Relaxed structures from a DFT study of the Σ99 (557)[1-10] symmetric tilt grain boundary in rock-salt MgO

They can include metastable forms and reference structures, such as a clean host or a free molecule. Learned potentials proposed many of the starting structures, and made any amorphous part.

One form of the boundary (69 Mg and 69 O atoms), relaxed in r2SCAN:
138
Lattice="2.9725 0 0 1.4863 14.7881 0 -1.4863 -0.7216 30.0265" pbc="T T T"
Mg 0 0 0
O 1.486 6.129 0.179
Mg 2.973 12.246 0.448
O 2.973 3.589 0.611
Mg 1.486 9.704 0.902
O 1.486 1.044 1.064
Mg 2.973 7.179 1.262
O 1.486 13.296 1.46
Mg 1.486 4.648 1.623
O 2.973 10.74 1.951
Mg 2.973 2.074 2.104
O 1.486 8.213 2.354
Mg 2.973 14.32 2.518
O 2.973 5.69 2.688
Mg 1.486 11.788 3.015
O 1.486 3.125 3.164
Mg 2.973 9.25 3.473
O 0 0.593 3.612
Mg 1.486 6.762 3.791
O 2.973 12.862 3.952
Mg 2.973 4.215 4.077
O 1.486 10.238 4.549
Mg 1.486 1.567 4.692
O 2.973 7.762 4.924
Mg 1.486 13.846 5.013
O 1.486 5.231 5.13
Mg 2.973 11.245 5.642
O 0 2.598 5.772
Mg 1.486 8.792 6.144
O 1.486 0.134 6.233
Mg 2.973 6.276 6.289
O 1.486 12.4 6.344
Mg 1.486 3.795 6.444
O 2.973 9.814 7.336
Mg 0 1.064 7.429
Mg 2.973 13.257 7.394
O 2.973 4.684 7.532
O 1.486 7.23 7.463
Mg 1.486 9.599 8.81
O 1.486 13.274 8.805
O 1.486 1.095 8.929
Mg 1.486 4.472 8.901
Mg 2.973 6.995 8.852
O 0 3.589 9.89
Mg 2.973 12.352 9.854
O 1.486 6.084 10.029
Mg 0 0.061 10.059
O 2.973 8.626 10.082
Mg 1.486 2.465 10.61
O 1.486 11.139 10.564
Mg 0 5.052 11.21
O 2.973 13.77 11.24
Mg 1.486 7.614 11.334
Mg 2.973 10.115 11.632
O 0 1.45 11.668
O 1.486 4.054 12.257
Mg 1.486 12.747 12.274
O 2.973 6.606 12.495
Mg 1.486 0.454 12.703
O 1.486 9.114 12.739
Mg 0 2.998 13.202
O 2.973 11.651 13.206
Mg 1.486 5.543 13.632
O 1.486 14.197 13.756
Mg 2.973 8.076 13.884
O 1.486 1.949 14.242
Mg 1.486 10.604 14.257
O 0 4.505 14.729
Mg 2.973 13.16 14.784
O 1.486 7.033 15.013
Mg 0 0.906 15.243
O 2.973 9.562 15.297
Mg 1.486 3.463 15.769
O 1.486 12.117 15.785
Mg 0 5.99 16.142
O 1.486 -0.131 16.27
Mg 1.486 8.523 16.394
O 0 2.416 16.82
Mg 2.973 11.069 16.824
O 1.486 4.953 17.287
Mg 1.486 13.612 17.324
O 0 7.461 17.531
Mg 1.486 1.319 17.753
O 1.486 10.012 17.769
Mg 0 3.951 18.395
O 2.973 12.616 18.358
Mg 1.486 6.452 18.693
O 0 0.296 18.787
Mg 2.973 9.014 18.817
Mg 1.486 11.601 19.416
O 1.486 2.928 19.462
O 0 5.441 19.944
O 1.486 7.983 19.998
Mg 2.973 14.005 19.968
O 2.973 10.477 20.137
Mg 0 1.714 20.172
Mg 1.486 9.594 21.125
O 1.486 12.972 21.098
O 1.486 0.793 21.221
Mg 1.486 4.467 21.217
Mg 0 7.071 21.174
O 0 9.382 22.494
Mg 0 0.81 22.632
O 1.486 6.836 22.564
Mg 2.973 13.002 22.597
O 0 4.252 22.691
Mg 1.486 10.272 23.582
O 1.486 1.667 23.683
Mg 0 7.79 23.737
O 1.486 13.932 23.794
Mg 1.486 5.275 23.882
O 2.973 11.468 24.255
Mg 0 2.822 24.384
O 1.486 8.836 24.896
Mg 1.486 0.221 25.014
O 0 6.305 25.103
Mg 1.486 12.499 25.335
O 1.486 3.829 25.477
Mg 0 9.851 25.95
O 0 1.205 26.075
Mg 1.486 7.305 26.235
O 2.973 13.474 26.414
Mg 0 4.816 26.553
O 1.486 10.942 26.863
Mg 1.486 2.279 27.012
O 0 8.376 27.339
Mg 0 -0.253 27.509
O 1.486 5.853 27.672
Mg 0 11.993 27.923
O 0 3.327 28.076
Mg 1.486 9.419 28.403
O 1.486 0.771 28.566
Mg 0 6.887 28.764
O 1.486 13.022 28.963
Mg 1.486 4.362 29.124
O 0 10.478 29.416
Mg 0 1.82 29.578
O 1.486 7.938 29.847

One form of the boundary (70 Mg and 70 O atoms), relaxed in r2SCAN:
140
Lattice="2.9725 0 0 1.4863 14.7881 0 0 5.0483 30.7777" pbc="T T T"
O 0 0 0
Mg 1.486 6.127 0.19
O 2.973 12.265 0.381
Mg 2.973 3.572 0.651
O 1.486 9.71 0.85
Mg 1.486 1.039 1.085
O 2.973 7.167 1.249
Mg 1.486 13.306 1.444
O 1.486 4.614 1.694
Mg 2.973 10.747 1.912
O 2.973 2.071 2.18
Mg 1.486 8.215 2.341
O 2.973 14.371 2.54
Mg 2.973 5.684 2.67
O 1.486 11.818 2.889
Mg 1.486 3.084 3.246
O 2.973 9.224 3.416
Mg 2.973 0.627 3.661
O 1.486 6.709 3.73
Mg 2.973 12.84 3.888
O 2.973 4.109 4.237
Mg 1.486 10.206 4.538
O 1.486 1.671 4.868
Mg 2.973 7.703 4.937
Mg 1.486 5.223 5.027
O 1.486 13.931 5.018
O 2.973 11.379 5.351
O 1.486 8.724 6.039
Mg 2.973 2.648 6.117
O 2.973 6.034 6.138
Mg 1.486 12.392 6.204
Mg 2.973 14.881 6.178
O 1.486 3.511 7.487
Mg 1.486 5.731 7.489
Mg 2.973 8.844 7.487
O 2.973 13.122 7.48
O 1.486 15.706 7.485
O 2.973 6.02 8.841
Mg 1.486 12.382 8.752
Mg 2.973 14.874 8.788
Mg 2.973 2.641 8.852
O 1.486 8.707 8.932
O 2.973 11.364 9.598
Mg 1.486 5.21 9.948
O 1.486 13.92 9.943
Mg 2.973 7.691 10.037
O 1.486 1.662 10.105
Mg 1.486 10.195 10.426
O 2.973 4.096 10.741
Mg 2.973 12.826 11.065
O 1.486 6.695 11.247
Mg 1.486 15.404 11.306
O 2.973 9.209 11.55
Mg 1.486 3.073 11.729
O 1.486 11.799 12.053
Mg 2.973 5.672 12.303
O 2.973 14.361 12.418
Mg 1.486 8.202 12.635
O 1.486 16.849 12.803
Mg 2.973 10.728 13.044
O 1.486 4.598 13.282
Mg 1.486 13.288 13.5
O 2.973 7.15 13.73
Mg 2.973 15.816 13.892
O 1.486 9.689 14.116
Mg 2.973 3.562 14.324
O 2.973 12.243 14.541
Mg 1.486 6.113 14.777
O 1.486 14.785 14.958
Mg 2.973 8.648 15.186
O 1.486 2.524 15.389
Mg 1.486 11.188 15.592
O 2.973 5.051 15.819
Mg 2.973 13.723 16.001
O 1.486 7.593 16.236
Mg 1.486 16.274 16.453
O 2.973 10.148 16.661
Mg 1.486 4.021 16.886
O 1.486 12.686 17.048
Mg 2.973 6.548 17.278
O 2.973 15.238 17.495
Mg 1.486 9.108 17.734
O 2.973 2.987 17.974
Mg 2.973 11.634 18.142
O 1.486 5.476 18.359
Mg 1.486 14.165 18.474
O 2.973 8.038 18.724
Mg 2.973 16.763 19.049
O 1.486 10.628 19.227
Mg 2.973 4.432 19.472
O 2.973 13.141 19.531
Mg 1.486 7.011 19.713
O 1.486 15.74 20.036
Mg 2.973 9.641 20.352
Mg 1.486 12.146 20.741
O 2.973 18.174 20.673
O 2.973 5.916 20.835
Mg 2.973 14.626 20.83
O 1.486 8.473 21.18
O 2.973 11.129 21.846
O 1.486 13.817 21.936
Mg 1.486 17.196 21.925
Mg 1.486 4.962 21.99
Mg 2.973 7.454 22.026
O 2.973 4.13 23.293
O 1.486 6.714 23.298
Mg 1.486 10.993 23.29
Mg 2.973 14.105 23.288
O 2.973 16.325 23.291
Mg 1.486 4.955 24.599
Mg 2.973 7.445 24.574
O 1.486 13.803 24.64
O 2.973 11.112 24.738
Mg 1.486 17.189 24.66
O 1.486 8.457 25.427
O 2.973 5.906 25.76
Mg 1.486 12.133 25.841
Mg 2.973 14.613 25.75
O 2.973 18.165 25.91
Mg 2.973 9.631 26.24
O 1.486 15.728 26.541
Mg 1.486 6.996 26.889
O 2.973 13.127 27.047
Mg 1.486 19.209 27.117
O 1.486 10.613 27.361
Mg 2.973 16.752 27.531
O 2.973 8.018 27.888
Mg 1.486 14.152 28.108
O 1.486 5.466 28.238
Mg 2.973 11.621 28.437
O 1.486 17.766 28.598
Mg 1.486 9.09 28.866
O 2.973 15.222 29.084
Mg 2.973 6.53 29.334
O 1.486 12.669 29.528
Mg 2.973 18.797 29.693
O 2.973 10.127 29.928
Mg 1.486 16.264 30.126
O 1.486 7.571 30.397
Mg 2.973 13.709 30.588

One form of the boundary (68 Mg and 68 O atoms), relaxed in r2SCAN:
136
Lattice="2.9725 0 0 1.4863 14.7881 0 0 0 29.9125" pbc="T T T"
Mg 0.743 7.394 0
O 2.229 13.529 0.127
O 3.716 11.002 0.468
Mg 2.229 4.83 0.553
Mg 0.743 2.304 0.998
O 2.229 8.436 0.993
Mg 3.716 14.58 1.262
O 0.743 5.875 1.549
Mg 2.229 12.04 1.526
Mg 3.716 9.481 2.006
O 2.229 3.331 2.108
O 0.743 0.844 2.425
Mg 2.229 6.928 2.502
O 3.716 13.095 2.626
O 2.229 10.544 2.96
Mg 0.743 4.348 3.187
O 3.716 7.954 3.516
Mg 2.229 1.882 3.611
Mg 2.229 14.13 3.75
Mg 3.716 11.558 3.947
O 2.229 5.402 4.141
Mg 2.229 8.935 4.624
O 0.743 2.907 4.828
O 2.229 0.344 4.952
Mg 0.743 6.513 4.957
O 2.229 12.623 5.058
O 3.716 10.089 5.389
Mg 2.229 3.87 6.128
O 2.229 7.373 6.06
Mg 0.743 1.29 6.162
Mg 2.229 11.086 6.231
Mg 3.716 13.552 6.203
O 2.229 2.147 7.478
O 0.743 4.736 7.478
Mg 0.743 7.18 7.478
O 3.716 11.829 7.478
O 2.229 14.373 7.478
Mg 2.229 11.086 8.725
Mg 0.743 1.29 8.794
Mg 2.229 3.87 8.828
Mg 3.716 13.552 8.753
O 2.229 7.373 8.897
O 3.716 10.089 9.567
O 2.229 12.623 9.898
O 2.229 0.344 10.005
Mg 0.743 6.513 9.999
O 0.743 2.907 10.129
Mg 2.229 8.935 10.332
O 2.229 5.402 10.815
Mg 3.716 11.558 11.01
Mg 2.229 14.13 11.206
Mg 2.229 1.882 11.345
O 3.716 7.954 11.441
Mg 0.743 4.348 11.769
O 2.229 10.544 11.996
O 3.716 13.095 12.33
O 0.743 0.844 12.532
Mg 2.229 6.928 12.455
O 2.229 3.331 12.848
Mg 3.716 9.481 12.95
O 0.743 5.875 13.407
Mg 2.229 12.04 13.43
Mg 3.716 14.58 13.694
Mg 0.743 2.304 13.958
O 2.229 8.436 13.964
Mg 2.229 4.83 14.403
O 3.716 11.002 14.488
O 2.229 13.529 14.83
Mg 0.743 7.394 14.956
O 2.229 1.259 15.083
O 0.743 3.786 15.425
Mg 2.229 9.959 15.509
O 2.229 6.352 15.949
Mg 3.716 12.484 15.954
Mg 0.743 0.208 16.218
Mg 2.229 2.748 16.482
O 3.716 8.913 16.505
Mg 0.743 5.307 16.962
O 2.229 11.457 17.064
O 3.716 13.944 17.381
Mg 2.229 7.86 17.458
O 0.743 1.693 17.582
O 2.229 4.244 17.917
Mg 3.716 10.44 18.143
O 0.743 6.834 18.472
Mg 2.229 12.906 18.568
Mg 2.229 0.658 18.706
Mg 0.743 3.23 18.903
O 2.229 9.386 19.097
Mg 2.229 5.854 19.581
O 3.716 11.881 19.784
Mg 3.716 8.275 19.914
O 2.229 14.444 19.908
O 2.229 2.165 20.014
O 0.743 4.699 20.346
O 2.229 7.415 21.016
Mg 2.229 10.918 21.084
Mg 3.716 13.498 21.119
Mg 0.743 1.237 21.16
Mg 2.229 3.702 21.187
O 2.229 0.415 22.434
O 0.743 2.96 22.434
Mg 3.716 7.609 22.434
O 3.716 10.052 22.434
O 2.229 12.641 22.434
Mg 0.743 1.237 23.709
Mg 2.229 3.702 23.681
Mg 2.229 10.918 23.785
Mg 3.716 13.498 23.75
O 2.229 7.415 23.853
O 0.743 4.699 24.523
O 2.229 2.165 24.855
Mg 3.716 8.275 24.955
O 2.229 14.444 24.961
O 3.716 11.881 25.085
Mg 2.229 5.854 25.288
O 2.229 9.386 25.772
Mg 0.743 3.23 25.966
Mg 2.229 0.658 26.163
Mg 2.229 12.906 26.301
O 0.743 6.834 26.397
Mg 3.716 10.44 26.726
O 2.229 4.244 26.952
O 0.743 1.693 27.287
Mg 2.229 7.86 27.411
O 3.716 13.944 27.488
O 2.229 11.457 27.804
Mg 0.743 5.307 27.906
Mg 2.229 2.748 28.387
O 3.716 8.913 28.363
Mg 0.743 0.208 28.65
O 2.229 6.352 28.92
Mg 3.716 12.484 28.915
O 0.743 3.786 29.444
Mg 2.229 9.959 29.36
O 2.229 1.259 29.786
